Relaxed surfaces of Ti29N30 (P4/m)

Miller indices refer to the conventional cell with roughly a = 6.7 Å, c = 12.7 Å. A slab's termination, or an adsorbate's site, needn't be the most stable one. Unless it was free, the lattice is the bulk crystal's, which may come from another functional.

A (110) slab (90 N and 87 Ti atoms), relaxed in r2SCAN:
177
Lattice="9.4451 0 0 0 12.6774 0 0 0 29.825" pbc="T T F"
N 8.657 2.11 7.409
N 8.646 6.339 7.411
N 8.657 10.567 7.409
Ti 8.729 0 7.609
Ti 8.699 4.19 7.588
Ti 8.699 8.487 7.588
N 1.097 0 8.221
N 1.03 4.208 8.307
N 1.03 8.469 8.307
Ti 0.998 2.058 8.484
Ti 1.001 6.339 8.456
Ti 0.998 10.619 8.484
N 7.575 0 9.124
N 2.894 2.102 9.244
N 7.61 4.203 9.177
N 2.902 6.339 9.209
Ti 7.706 6.339 9.245
N 7.61 8.475 9.177
N 2.894 10.575 9.244
Ti 7.761 2.054 9.264
Ti 7.761 10.624 9.264
Ti 2.748 0 9.426
Ti 2.799 4.217 9.407
Ti 2.799 8.46 9.407
N 4.674 0 10.223
N 0.029 2.143 10.2
N 4.687 4.208 10.195
N 0.015 6.339 10.197
N 4.687 8.469 10.195
N 0.029 10.535 10.2
Ti 4.591 2.082 10.308
Ti 0.028 4.28 10.261
Ti 4.606 6.339 10.277
Ti 0.028 8.398 10.261
Ti 4.591 10.596 10.308
Ti 6.677 0 10.929
Ti 6.597 4.209 10.96
Ti 6.597 8.468 10.96
N 6.586 2.102 11.054
N 6.595 6.339 11.065
N 6.586 10.575 11.054
N 1.945 0 11.188
Ti 1.825 2.059 11.188
N 1.928 4.205 11.17
Ti 1.855 6.339 11.198
N 1.928 8.473 11.17
Ti 1.825 10.619 11.188
Ti 8.496 2.037 12.028
Ti 8.496 10.64 12.028
N 8.429 0 12.117
N 3.776 2.105 12.092
N 8.472 4.209 12.081
N 3.78 6.339 12.081
Ti 8.48 6.339 12.052
N 8.472 8.469 12.081
N 3.776 10.573 12.092
Ti 3.853 0 12.237
Ti 3.807 4.23 12.175
Ti 3.807 8.447 12.175
Ti 0.865 0 12.926
N 5.717 0 12.943
Ti 5.669 2.051 13.046
Ti 0.942 4.205 13.012
N 5.679 4.206 12.985
Ti 5.687 6.339 12.989
Ti 0.942 8.472 13.012
N 5.679 8.471 12.985
Ti 5.669 10.627 13.046
N 0.928 2.102 13.06
N 0.929 6.339 13.059
N 0.928 10.576 13.06
Ti 7.513 4.221 13.934
Ti 7.513 8.457 13.934
N 2.76 0 13.952
Ti 7.423 0 13.989
Ti 2.904 2.048 13.998
N 7.563 2.101 13.962
N 2.815 4.206 13.999
Ti 2.861 6.339 13.98
N 7.562 6.339 13.96
N 2.815 8.471 13.999
Ti 2.904 10.63 13.998
N 7.563 10.577 13.962
N 0 0 14.913
Ti 0 2.079 14.913
N 4.723 2.175 14.913
N 0 4.213 14.913
Ti 4.723 4.286 14.913
Ti 0 6.339 14.913
N 4.723 6.339 14.913
Ti 4.723 8.392 14.913
N 0 8.465 14.913
N 4.723 10.502 14.913
Ti 0 10.598 14.913
Ti 2.022 0 15.836
Ti 6.541 2.048 15.827
N 6.63 4.206 15.826
Ti 6.584 6.339 15.845
N 6.63 8.471 15.826
Ti 6.541 10.63 15.827
N 6.685 0 15.873
N 1.882 2.101 15.863
Ti 1.932 4.221 15.891
N 1.883 6.339 15.865
Ti 1.932 8.457 15.891
N 1.882 10.577 15.863
Ti 3.776 2.051 16.779
N 8.517 2.102 16.765
N 3.766 4.206 16.84
Ti 8.503 4.205 16.813
Ti 3.758 6.339 16.836
N 8.516 6.339 16.766
N 3.766 8.471 16.84
Ti 8.503 8.472 16.813
Ti 3.776 10.627 16.779
N 8.517 10.576 16.765
N 3.728 0 16.882
Ti 8.58 0 16.899
Ti 5.592 0 17.588
N 1.016 0 17.708
N 5.669 2.105 17.733
N 0.973 4.209 17.744
Ti 5.638 4.23 17.65
N 5.665 6.339 17.744
Ti 5.638 8.447 17.65
N 0.973 8.469 17.744
N 5.669 10.573 17.733
Ti 0.949 2.037 17.797
Ti 0.965 6.339 17.773
Ti 0.949 10.64 17.797
N 7.5 0 18.637
Ti 7.62 2.059 18.637
Ti 7.59 6.339 18.627
Ti 7.62 10.619 18.637
N 7.517 4.205 18.655
N 7.517 8.473 18.655
N 2.859 2.102 18.771
N 2.85 6.339 18.76
N 2.859 10.575 18.771
Ti 2.769 0 18.896
Ti 2.848 4.209 18.865
Ti 2.848 8.468 18.865
Ti 4.854 2.082 19.517
Ti 4.839 6.339 19.548
Ti 4.854 10.596 19.517
N 4.771 0 19.602
N 9.416 2.143 19.625
N 4.758 4.208 19.63
Ti 9.417 4.28 19.564
N 9.43 6.339 19.628
Ti 9.417 8.398 19.564
N 4.758 8.469 19.63
N 9.416 10.535 19.625
Ti 6.697 0 20.399
Ti 6.646 4.217 20.418
Ti 6.646 8.46 20.418
Ti 1.685 2.054 20.561
N 6.551 2.102 20.581
N 1.835 4.203 20.648
Ti 1.739 6.339 20.58
N 6.543 6.339 20.616
N 1.835 8.475 20.648
Ti 1.685 10.624 20.561
N 6.551 10.575 20.581
N 1.87 0 20.701
Ti 8.447 2.058 21.341
Ti 8.447 10.619 21.341
Ti 8.445 6.339 21.369
N 8.415 4.208 21.518
N 8.415 8.469 21.518
N 8.348 0 21.604
Ti 0.716 0 22.216
Ti 0.746 4.19 22.237
Ti 0.746 8.487 22.237
N 0.789 2.11 22.416
N 0.8 6.339 22.414
N 0.789 10.567 22.416
